Relaxed structures: amorphous Al0.6Si0.4O0.38N0.88 on GaN

The learned potential PET-MAD made the insulator by melting and quenching. DFT then relaxed each cell, the stacks only partly.

A periodic stack with two interfaces, and hydrogen caps where the channel is cut (Al38Ga120H18N180O26Si25), relaxed in r2SCAN:
407
Lattice="9.5674 5.5237 0 -9.5674 5.5237 0 0 0 46.8735" pbc="T T T"
Ga 3.177 5.516 0.029
Ga 6.407 5.543 0.031
Ga -4.795 8.256 0.047
Ga -1.575 2.724 0.103
Ga 0.021 10.99 0.056
Ga 1.578 2.691 0.22
Ga -0.003 5.494 0.164
N -4.747 4.593 0.571
N -1.617 4.609 0.599
N 4.79 4.603 0.605
N -6.369 7.298 0.649
N -3.208 7.323 0.624
N -0.023 7.346 0.601
N 3.21 7.355 0.59
N 1.611 10.063 0.646
N 1.583 4.576 0.694
N 7.968 4.604 0.689
N 6.36 7.364 0.688
N 0 1.786 0.754
Ga -4.777 4.606 2.521
Ga -7.962 4.599 2.575
Ga -1.616 4.609 2.589
Ga 1.596 4.603 2.647
Ga 4.791 4.603 2.585
Ga 7.973 4.605 2.603
Ga -6.365 7.338 2.594
Ga -3.188 7.351 2.564
Ga -0.004 7.379 2.583
Ga 3.198 7.376 2.563
Ga 6.365 7.365 2.604
Ga -0.007 1.826 2.656
N 0 0 3.237
N -4.784 2.762 3.237
N -1.595 2.762 3.237
N 1.595 2.762 3.237
N 4.784 2.762 3.237
N -6.378 5.524 3.237
N -3.189 5.524 3.237
N 0 5.524 3.237
N 3.189 5.524 3.237
N 6.378 5.524 3.237
N -1.595 8.286 3.237
N 1.595 8.286 3.237
Ga 0 0 5.194
Ga -4.784 2.762 5.194
Ga -1.595 2.762 5.194
Ga 1.595 2.762 5.194
Ga 4.784 2.762 5.194
Ga -6.378 5.524 5.194
Ga -3.189 5.524 5.194
Ga 0 5.524 5.194
Ga 3.189 5.524 5.194
Ga 6.378 5.524 5.194
Ga -1.595 8.286 5.194
Ga 1.595 8.286 5.194
N -3.189 1.841 5.835
N 0 1.841 5.835
N 3.189 1.841 5.835
N -7.973 4.603 5.835
N -4.784 4.603 5.835
N -1.595 4.603 5.835
N 1.595 4.603 5.835
N 4.784 4.603 5.835
N 7.973 4.603 5.835
N -3.189 7.365 5.835
N 0 7.365 5.835
N 3.189 7.365 5.835
Ga -3.189 1.841 7.792
Ga 0 1.841 7.792
Ga 3.189 1.841 7.792
Ga -7.973 4.603 7.792
Ga -4.784 4.603 7.792
Ga -1.595 4.603 7.792
Ga 1.595 4.603 7.792
Ga 4.784 4.603 7.792
Ga 7.973 4.603 7.792
Ga -3.189 7.365 7.792
Ga 0 7.365 7.792
Ga 3.189 7.365 7.792
N 0 0 8.432
N -4.784 2.762 8.432
N -1.595 2.762 8.432
N 1.595 2.762 8.432
N 4.784 2.762 8.432
N -6.378 5.524 8.432
N -3.189 5.524 8.432
N 0 5.524 8.432
N 3.189 5.524 8.432
N 6.378 5.524 8.432
N -1.595 8.286 8.432
N 1.595 8.286 8.432
Ga 0 0 10.389
Ga -4.784 2.762 10.389
Ga -1.595 2.762 10.389
Ga 1.595 2.762 10.389
Ga 4.784 2.762 10.389
Ga -6.378 5.524 10.389
Ga -3.189 5.524 10.389
Ga 0 5.524 10.389
Ga 3.189 5.524 10.389
Ga 6.378 5.524 10.389
Ga -1.595 8.286 10.389
Ga 1.595 8.286 10.389
N -3.189 1.841 11.029
N 0 1.841 11.029
N 3.189 1.841 11.029
N -7.973 4.603 11.029
N -4.784 4.603 11.029
N -1.595 4.603 11.029
N 1.595 4.603 11.029
N 4.784 4.603 11.029
N 7.973 4.603 11.029
N -3.189 7.365 11.029
N 0 7.365 11.029
N 3.189 7.365 11.029
H -3.189 1.841 12.049
H 0 1.841 12.049
H 3.189 1.841 12.049
H -7.973 4.603 12.049
H -1.595 4.603 12.049
H 4.784 4.603 12.049
H -3.189 7.365 12.049
H 0 7.365 12.049
H 3.189 7.365 12.049
H -3.189 1.841 16.009
H 0 1.841 16.009
H 3.189 1.841 16.009
H -7.973 4.603 16.009
H -1.595 4.603 16.009
H 4.784 4.603 16.009
H -3.189 7.365 16.009
H 0 7.365 16.009
H 3.189 7.365 16.009
N -3.189 1.841 17.029
N 0 1.841 17.029
N 3.189 1.841 17.029
N -7.973 4.603 17.029
N -4.784 4.603 17.029
N -1.595 4.603 17.029
N 1.595 4.603 17.029
N 4.784 4.603 17.029
N 7.973 4.603 17.029
N -3.189 7.365 17.029
N 0 7.365 17.029
N 3.189 7.365 17.029
Ga 0 0 17.669
Ga -4.784 2.762 17.669
Ga -1.595 2.762 17.669
Ga 1.595 2.762 17.669
Ga 4.784 2.762 17.669
Ga -6.378 5.524 17.669
Ga -3.189 5.524 17.669
Ga 0 5.524 17.669
Ga 3.189 5.524 17.669
Ga 6.378 5.524 17.669
Ga -1.595 8.286 17.669
Ga 1.595 8.286 17.669
N 0 0 19.626
N -4.784 2.762 19.626
N -1.595 2.762 19.626
N 1.595 2.762 19.626
N 4.784 2.762 19.626
N -6.378 5.524 19.626
N -3.189 5.524 19.626
N 0 5.524 19.626
N 3.189 5.524 19.626
N 6.378 5.524 19.626
N -1.595 8.286 19.626
N 1.595 8.286 19.626
Ga -3.189 1.841 20.266
Ga 0 1.841 20.266
Ga 3.189 1.841 20.266
Ga -7.973 4.603 20.266
Ga -4.784 4.603 20.266
Ga -1.595 4.603 20.266
Ga 1.595 4.603 20.266
Ga 4.784 4.603 20.266
Ga 7.973 4.603 20.266
Ga -3.189 7.365 20.266
Ga 0 7.365 20.266
Ga 3.189 7.365 20.266
N -3.189 1.841 22.223
N 0 1.841 22.223
N 3.189 1.841 22.223
N -7.973 4.603 22.223
N -4.784 4.603 22.223
N -1.595 4.603 22.223
N 1.595 4.603 22.223
N 4.784 4.603 22.223
N 7.973 4.603 22.223
N -3.189 7.365 22.223
N 0 7.365 22.223
N 3.189 7.365 22.223
Ga 0 0 22.863
Ga -4.784 2.762 22.863
Ga -1.595 2.762 22.863
Ga 1.595 2.762 22.863
Ga 4.784 2.762 22.863
Ga -6.378 5.524 22.863
Ga -3.189 5.524 22.863
Ga 0 5.524 22.863
Ga 3.189 5.524 22.863
Ga 6.378 5.524 22.863
Ga -1.595 8.286 22.863
Ga 1.595 8.286 22.863
N 0 0 24.82
N -4.784 2.762 24.82
N -1.595 2.762 24.82
N 1.595 2.762 24.82
N 4.784 2.762 24.82
N -6.378 5.524 24.82
N -3.189 5.524 24.82
N 0 5.524 24.82
N 3.189 5.524 24.82
N 6.378 5.524 24.82
N -1.595 8.286 24.82
N 1.595 8.286 24.82
Ga -0.018 1.833 25.449
Ga -3.187 1.852 25.446
Ga -4.78 4.613 25.429
Ga 3.185 1.846 25.451
Ga -7.977 4.612 25.456
Ga -1.586 4.615 25.504
Ga 1.594 4.606 25.484
Ga 4.78 4.606 25.454
Ga 7.968 4.607 25.473
Ga -3.179 7.366 25.464
Ga 0.016 7.355 25.482
Ga 3.181 7.369 25.456
N -4.774 4.669 27.345
N -0.071 1.827 27.378
N -3.214 1.899 27.372
N 3.182 1.885 27.42
N 4.762 4.605 27.41
N 7.93 4.621 27.432
N -7.977 4.672 27.39
N -3.154 7.403 27.424
N 0.069 7.351 27.427
N 3.177 7.387 27.399
N 1.619 4.589 27.458
N -1.561 4.666 27.479
Ga -4.808 2.844 27.947
Ga 1.53 2.73 28
Ga -6.352 5.565 28.007
Ga 6.318 5.571 28.046
Ga -4.761 8.297 27.99
Ga -1.532 8.29 28.044
Ga -1.63 2.806 28.068
Ga 9.53 5.511 28.077
Ga -3.184 5.575 28.107
Ga 3.2 5.555 28.07
Ga 1.618 8.352 28.093
Ga 0.068 5.543 28.206
O 1.024 2.337 29.788
O -1.032 8.249 29.809
N -4.96 2.972 29.902
N 6.108 5.877 29.914
O -4.679 8.094 29.929
N -1.737 2.817 30.032
N -3.432 5.561 29.982
N -6.27 5.665 29.987
N 3.422 5.728 30.033
N 1.708 8.802 29.961
N 0.428 5.292 30.137
N -0.145 10.906 30.104
Si -6.381 3.926 30.539
Al 7.8 6.441 30.487
Si 4.733 6.803 30.468
Al -3.261 3.842 30.641
Al -8.07 6.317 30.561
Si -4.672 6.516 30.62
Si 0.083 9.147 30.639
Al -0.112 3.485 30.691
Si 2.033 5.151 30.919
Al 4.456 3.984 31.045
N 2.67 3.63 31.297
Al -0.185 6.669 31.651
N 4.842 7.077 32.12
N -6.215 4.06 32.229
O 7.553 6.434 32.205
O -4.538 6.917 32.203
N -0.041 8.447 32.161
N -7.671 6.494 32.317
O 1.444 5.782 32.362
N -3.465 3.872 32.458
Si 1.992 2.669 32.575
N 0.275 3.158 32.556
N 5.265 4.476 32.631
N -1.031 5.484 32.747
Si 6.015 6.017 32.832
Si -4.957 3.081 32.951
Si -6.917 5.276 33.284
Si -2.427 4.781 33.435
Si 0.406 4.753 33.362
Al -1.359 1.993 33.611
N 2.835 3.23 33.906
Si -4.436 6.793 33.927
Si 4.279 4.124 34.05
Al -0.022 8.559 34.06
N 6.398 6.707 34.327
N -3.118 5.909 34.443
N -5.893 6.077 34.375
N 1.519 10.028 34.405
O -1.771 3.608 34.458
N 4.102 8.311 34.531
N -0.664 0.636 34.596
O 0.875 4.676 34.867
O 4.114 5.526 34.883
N -1.654 8.397 34.913
N 1.055 7.441 35.009
N -4.511 8.338 34.96
Si -8.759 5.834 35.162
Si 4.932 6.981 35.175
Al 3.05 2.031 35.316
Al 2.419 8.577 35.353
Al -1.883 6.718 35.561
Al 7.537 6.251 35.821
Si -2.986 8.763 35.871
Al 0.842 6.02 36.061
N 1.493 1.485 36.157
Al -1.775 3.962 36.285
O -0.901 5.532 36.375
N 6.724 4.734 36.593
N -1.416 2.274 36.835
N 5.382 7.152 36.779
O -3.036 7.329 36.886
N 2.647 8.663 37.188
Si 0.134 1.698 37.311
O -3.133 4.418 37.348
Si 5.732 5.64 37.612
O -0.196 0.136 37.709
N 1.608 6.363 37.841
Al 3.656 7.002 37.861
N 4.212 5.261 38.033
O -0.25 8.286 38.045
Al -3.708 5.982 38.076
Si 1.346 8.147 38.236
Al -3.192 2.72 38.361
O 0.633 2.603 38.545
Al -6.095 3.934 38.705
N -5.431 5.608 38.672
O 6.757 6.235 38.779
O 3.856 2.697 38.938
O 4.641 8.143 38.98
Al 8.281 5.317 39.108
Si 1.145 5.655 39.337
Al -1.295 7.63 39.318
Al 3.884 4.338 39.473
O -2.928 6.811 39.518
Si -6.046 6.832 39.643
N 2.062 8.666 39.737
N -0.462 5.944 39.751
N -2.512 3.55 39.896
Si 0.561 2.091 40.122
N 2.386 5.135 40.229
N -1.525 9.265 40.208
O 2.036 1.403 40.304
N -0.497 0.778 40.477
Si -1.234 4.536 40.483
N 0.109 3.56 40.903
N 4.871 4.45 41.112
O -5.193 6.795 41.102
Al -3.381 6.564 41.251
Al -3.409 3.579 41.512
Al 6.682 4.048 41.542
Al -0.208 10.061 41.458
Al 2.548 8.675 41.565
Al 3.273 5.256 41.787
N -2.274 5.147 41.893
Al 4.323 2.867 41.974
Al -1.354 1.286 42.068
N -5.142 3.8 42.272
N -3.454 7.97 42.484
N 1.206 9.509 42.452
Al 0.822 3.669 42.594
N 7.885 5.029 42.579
N -2.999 2.065 42.71
N 2.77 3.639 42.741
N 3.004 6.876 42.662
N 0.119 1.997 42.965
Al 4.602 7.669 43.104
Al -1.576 5.379 43.6
N 0.261 5.293 43.699
Al 1.724 6.464 44.031
Al -4.837 4.575 44.082
Al 1.553 9.883 44.185
Al 7.98 4.697 44.343
Al -3.383 7.665 44.287
Si -2.826 1.983 44.443
Al 2.956 3.525 44.521
Si 0.113 1.721 44.568
N -3.209 5.712 44.661
N -4.34 2.75 44.867
N -6.414 5.036 44.865
O 4.536 2.773 45.028
N -9.483 5.512 45.008
O 6.65 5.881 45.017
O 1.517 8.057 44.964
N -1.997 8.584 45.016
N -1.359 2.534 45.129
O 2.808 5.251 45.097
O 1.505 2.561 45.21
Ga -6.382 5.438 46.685
Ga -3.198 5.529 46.663
Ga -4.756 2.76 46.759
Ga 1.596 8.244 46.822
Ga -1.645 8.305 46.797

A periodic stack with two interfaces, and hydrogen caps where the channel is cut (Al38Ga120H18N180O26Si25), relaxed in r2SCAN:
407
Lattice="9.5674 5.5237 0 -9.5674 5.5237 0 0 0 46.4434" pbc="T T T"
Ga -6.309 5.467 -0.003
Ga 1.624 2.66 0.13
Ga -3.191 5.506 0.058
Ga 0 5.451 0.079
Ga 4.804 2.792 0.169
N -0.015 1.851 0.644
N 1.632 4.532 0.583
N -7.952 4.622 0.594
N 4.822 4.661 0.649
N 0.091 7.286 0.648
N -3.144 7.377 0.632
N -1.478 10.113 0.613
N -4.765 4.546 0.677
N -1.593 4.548 0.679
N -6.353 7.301 0.676
N 6.403 7.319 0.666
N 3.206 7.386 0.661
Ga -1.574 10.132 2.549
Ga -0.017 1.832 2.599
Ga -7.98 4.608 2.553
Ga -4.787 4.588 2.602
Ga -1.599 4.588 2.61
Ga 1.604 4.6 2.591
Ga 4.794 4.631 2.592
Ga -6.376 7.347 2.633
Ga -3.172 7.367 2.595
Ga 0.016 7.363 2.593
Ga 3.19 7.378 2.583
Ga 6.377 7.359 2.591
N 0 0 3.237
N -4.784 2.762 3.237
N -1.595 2.762 3.237
N 1.595 2.762 3.237
N 4.784 2.762 3.237
N -6.378 5.524 3.237
N -3.189 5.524 3.237
N 0 5.524 3.237
N 3.189 5.524 3.237
N 6.378 5.524 3.237
N -1.595 8.286 3.237
N 1.595 8.286 3.237
Ga 0 0 5.194
Ga -4.784 2.762 5.194
Ga -1.595 2.762 5.194
Ga 1.595 2.762 5.194
Ga 4.784 2.762 5.194
Ga -6.378 5.524 5.194
Ga -3.189 5.524 5.194
Ga 0 5.524 5.194
Ga 3.189 5.524 5.194
Ga 6.378 5.524 5.194
Ga -1.595 8.286 5.194
Ga 1.595 8.286 5.194
N -3.189 1.841 5.835
N 0 1.841 5.835
N 3.189 1.841 5.835
N -7.973 4.603 5.835
N -4.784 4.603 5.835
N -1.595 4.603 5.835
N 1.595 4.603 5.835
N 4.784 4.603 5.835
N 7.973 4.603 5.835
N -3.189 7.365 5.835
N 0 7.365 5.835
N 3.189 7.365 5.835
Ga -3.189 1.841 7.791
Ga 0 1.841 7.791
Ga 3.189 1.841 7.791
Ga -7.973 4.603 7.791
Ga -4.784 4.603 7.791
Ga -1.595 4.603 7.791
Ga 1.595 4.603 7.791
Ga 4.784 4.603 7.791
Ga 7.973 4.603 7.791
Ga -3.189 7.365 7.791
Ga 0 7.365 7.791
Ga 3.189 7.365 7.791
N 0 0 8.432
N -4.784 2.762 8.432
N -1.595 2.762 8.432
N 1.595 2.762 8.432
N 4.784 2.762 8.432
N -6.378 5.524 8.432
N -3.189 5.524 8.432
N 0 5.524 8.432
N 3.189 5.524 8.432
N 6.378 5.524 8.432
N -1.595 8.286 8.432
N 1.595 8.286 8.432
Ga 0 0 10.389
Ga -4.784 2.762 10.389
Ga -1.595 2.762 10.389
Ga 1.595 2.762 10.389
Ga 4.784 2.762 10.389
Ga -6.378 5.524 10.389
Ga -3.189 5.524 10.389
Ga 0 5.524 10.389
Ga 3.189 5.524 10.389
Ga 6.378 5.524 10.389
Ga -1.595 8.286 10.389
Ga 1.595 8.286 10.389
N -3.189 1.841 11.029
N 0 1.841 11.029
N 3.189 1.841 11.029
N -7.973 4.603 11.029
N -4.784 4.603 11.029
N -1.595 4.603 11.029
N 1.595 4.603 11.029
N 4.784 4.603 11.029
N 7.973 4.603 11.029
N -3.189 7.365 11.029
N 0 7.365 11.029
N 3.189 7.365 11.029
H -3.189 1.841 12.049
H 0 1.841 12.049
H 3.189 1.841 12.049
H -7.973 4.603 12.049
H -1.595 4.603 12.049
H 4.784 4.603 12.049
H -3.189 7.365 12.049
H 0 7.365 12.049
H 3.189 7.365 12.049
H -3.189 1.841 16.009
H 0 1.841 16.009
H 3.189 1.841 16.009
H -7.973 4.603 16.009
H -1.595 4.603 16.009
H 4.784 4.603 16.009
H -3.189 7.365 16.009
H 0 7.365 16.009
H 3.189 7.365 16.009
N -3.189 1.841 17.029
N 0 1.841 17.029
N 3.189 1.841 17.029
N -7.973 4.603 17.029
N -4.784 4.603 17.029
N -1.595 4.603 17.029
N 1.595 4.603 17.029
N 4.784 4.603 17.029
N 7.973 4.603 17.029
N -3.189 7.365 17.029
N 0 7.365 17.029
N 3.189 7.365 17.029
Ga 0 0 17.669
Ga -4.784 2.762 17.669
Ga -1.595 2.762 17.669
Ga 1.595 2.762 17.669
Ga 4.784 2.762 17.669
Ga -6.378 5.524 17.669
Ga -3.189 5.524 17.669
Ga 0 5.524 17.669
Ga 3.189 5.524 17.669
Ga 6.378 5.524 17.669
Ga -1.595 8.286 17.669
Ga 1.595 8.286 17.669
N 0 0 19.626
N -4.784 2.762 19.626
N -1.595 2.762 19.626
N 1.595 2.762 19.626
N 4.784 2.762 19.626
N -6.378 5.524 19.626
N -3.189 5.524 19.626
N 0 5.524 19.626
N 3.189 5.524 19.626
N 6.378 5.524 19.626
N -1.595 8.286 19.626
N 1.595 8.286 19.626
Ga -3.189 1.841 20.266
Ga 0 1.841 20.266
Ga 3.189 1.841 20.266
Ga -7.973 4.603 20.266
Ga -4.784 4.603 20.266
Ga -1.595 4.603 20.266
Ga 1.595 4.603 20.266
Ga 4.784 4.603 20.266
Ga 7.973 4.603 20.266
Ga -3.189 7.365 20.266
Ga 0 7.365 20.266
Ga 3.189 7.365 20.266
N -3.189 1.841 22.223
N 0 1.841 22.223
N 3.189 1.841 22.223
N -7.973 4.603 22.223
N -4.784 4.603 22.223
N -1.595 4.603 22.223
N 1.595 4.603 22.223
N 4.784 4.603 22.223
N 7.973 4.603 22.223
N -3.189 7.365 22.223
N 0 7.365 22.223
N 3.189 7.365 22.223
Ga 0 0 22.863
Ga -4.784 2.762 22.863
Ga -1.595 2.762 22.863
Ga 1.595 2.762 22.863
Ga 4.784 2.762 22.863
Ga -6.378 5.524 22.863
Ga -3.189 5.524 22.863
Ga 0 5.524 22.863
Ga 3.189 5.524 22.863
Ga 6.378 5.524 22.863
Ga -1.595 8.286 22.863
Ga 1.595 8.286 22.863
N 0 0 24.82
N -4.784 2.762 24.82
N -1.595 2.762 24.82
N 1.595 2.762 24.82
N 4.784 2.762 24.82
N -6.378 5.524 24.82
N -3.189 5.524 24.82
N 0 5.524 24.82
N 3.189 5.524 24.82
N 6.378 5.524 24.82
N -1.595 8.286 24.82
N 1.595 8.286 24.82
Ga -0.013 1.847 25.449
Ga -4.797 4.609 25.446
Ga -1.583 4.601 25.423
Ga 4.756 4.607 25.442
Ga -3.195 1.874 25.455
Ga 1.603 4.616 25.452
Ga -6.384 7.356 25.465
Ga -3.178 7.379 25.471
Ga -0.001 7.374 25.495
Ga 3.166 7.364 25.545
Ga -1.576 10.107 25.464
Ga 1.599 10.117 25.476
N -1.584 4.609 27.339
N -0.08 1.871 27.38
N 3.157 1.864 27.404
N 1.616 4.648 27.368
N -4.812 4.656 27.366
N 4.763 4.66 27.417
N -3.169 7.414 27.428
N -0.051 7.378 27.436
N 1.565 10.13 27.391
N -3.227 1.888 27.451
N 3.112 7.375 27.514
N -1.6 10.112 27.508
Ga 6.372 5.561 27.758
Ga 1.528 2.805 27.938
Ga -3.187 5.521 27.87
Ga 0.018 0.033 28.032
Ga 4.772 2.806 28.01
Ga 0.016 5.543 27.996
Ga -4.883 2.832 28.148
Ga -1.639 2.829 28.092
Ga -6.422 5.505 28.08
Ga 3.177 5.546 28.234
Ga -1.568 8.27 28.237
Ga 1.495 8.315 28.262
O -2.702 5.659 29.7
O 0.048 0.369 29.855
N 1.438 2.837 29.865
N -4.809 3.149 29.924
N 0.102 5.346 29.906
N -4.811 8.21 29.883
N -6.632 5.578 29.984
N 0.943 8.664 29.985
N -1.623 3.102 30.077
N 3.062 5.122 30.113
Al 3.058 1.853 30.285
O -1.84 8.098 30.258
Si 1.518 4.508 30.401
Si -1.423 4.817 30.471
Al -3.381 7.194 30.497
Al -0.118 1.973 30.572
Al -8.251 4.77 30.725
Al -3.393 2.745 30.921
Al 4.273 4.082 31.148
Al -5.578 4.336 31.063
Al -0.291 8.267 31.24
O 6.549 6.671 31.387
N -4.281 6.345 31.865
N 3.147 2.542 31.994
O -7.064 4.261 32.134
O 1.329 4.374 32.121
N -1.764 5.126 32.077
O -0.139 9.988 32.073
N 0.466 1.619 32.319
N -4.194 3.769 32.393
N 5.322 4.598 32.534
Si -3.331 5.204 32.72
O -0.032 7.116 32.666
Si 6.243 5.964 32.798
Si 1.649 2.762 32.858
Si -5.334 7.12 32.92
Si -0.215 0.227 33.112
Al 1.153 5.89 33.201
Al -1.197 5.909 33.652
N 7.778 6.06 33.689
Al -7.039 4.476 33.871
O -6.198 6.031 33.936
Al -4.347 3.065 34.063
O 2.497 6.171 34.223
N 5.463 6.753 34.196
N -4.768 7.971 34.185
N -2.938 5.857 34.315
Al 5.163 4.19 34.359
O -8.726 5.281 34.422
N 1.952 2.867 34.486
N 0.134 5.051 34.52
Si -2.354 1.64 34.948
N 3.561 8.853 34.913
N -2.722 3.296 34.991
Al 2.077 4.575 35.21
Al -6.225 7.389 35.224
Al 3.853 6.645 35.326
Al -3.371 7.453 35.323
N -2.806 9.232 35.325
O -0.651 1.924 35.53
Al -0.415 3.702 35.666
N 3.906 4.747 35.739
Al 0.397 0.616 36.008
Al -2.812 4.816 36.053
O 6.808 6.344 36.397
O -2.041 6.616 36.439
Si 7.179 4.692 36.566
N -4.979 7.317 36.603
Al -5.806 3.607 36.714
O 1.138 4.018 36.663
O -0.689 10.449 36.899
O -1.486 4.082 37.133
N 1.699 1.305 37.17
Al 4.454 3.675 37.15
N -4.296 4.658 37.384
N 4.027 7.363 37.356
Al 5.583 6.41 37.815
N 2.166 9.599 37.796
Si 1.563 3.004 37.859
N 5.986 4.563 37.858
Si -4.56 6.322 37.941
Si -1.736 6.983 38.024
N 3.125 3.41 38.432
Si -7.396 5.708 38.433
Al 0.185 9.693 38.35
N -3.296 7.155 38.628
Si -0.977 4.316 38.736
N -0.602 5.959 38.776
N -1.13 8.506 38.796
Al 2.79 8.115 38.941
N 0.241 3.112 38.959
Al -3.82 3.489 38.961
O 6.402 7.274 39.133
N -5.88 6.263 39.262
Al -2.966 9.02 39.25
N -8.74 5.585 39.539
Si 3.616 2.55 39.816
N -2.335 4.151 39.828
N -5.41 3.351 39.952
Al -0.457 7.229 40.129
N 1.401 7.664 40.107
Al 0.639 1.977 40.316
N 5.125 3.177 40.441
O 6.964 4.964 40.426
Al 7.337 6.683 40.731
N 2.34 2.49 40.931
Al -5.774 5.009 40.863
O 2.121 5.23 41.075
N -2.202 6.79 41.164
Si -2.562 5.062 41.272
Al 0.54 10.651 41.377
Si 1.918 6.818 41.483
N -0.495 1.3 41.6
Al 5.557 4.835 41.585
Al 4.774 8.206 41.627
Si -3.515 7.707 41.652
Si 2.291 3.847 41.939
N -4.206 4.562 41.926
O -7.255 5.082 41.961
N 6.024 6.833 42.092
N 3.248 7.452 42.307
N -1.449 4.595 42.484
O 3.816 4.191 42.587
N 0.579 6.676 42.634
N -4.783 7.068 42.634
N -0.177 9.494 42.555
N -3.3 9.094 42.753
N 1.018 3.649 43.034
Si 0.096 5.088 43.083
Al -0.096 2.007 43.382
Si 4.728 3.052 43.421
Al -4.618 5.499 43.551
Si 0.244 8.162 43.575
Al -1.791 9.698 43.644
Al -7.672 4.931 43.778
Si 6.318 7.042 43.876
Si 3.213 7.391 43.999
Si -1.986 4.36 44.08
N -1.818 2.641 44.368
N 1.827 8.534 44.42
N 0.715 0.698 44.483
O -6.097 5.311 44.545
N 6.858 5.571 44.524
N 4.847 7.786 44.517
N -1.086 8.292 44.612
O -0.492 5.073 44.681
N -3.241 5.229 44.67
O 2.76 5.982 44.681
O 4.252 3.048 44.906
Ga 0.08 0.073 46.225
Ga -1.622 2.697 46.43
Ga 3.209 5.547 46.415
Ga 6.489 5.48 46.385
Ga -1.478 8.246 46.411
Ga 4.836 8.232 46.412
Ga 1.627 8.303 46.401
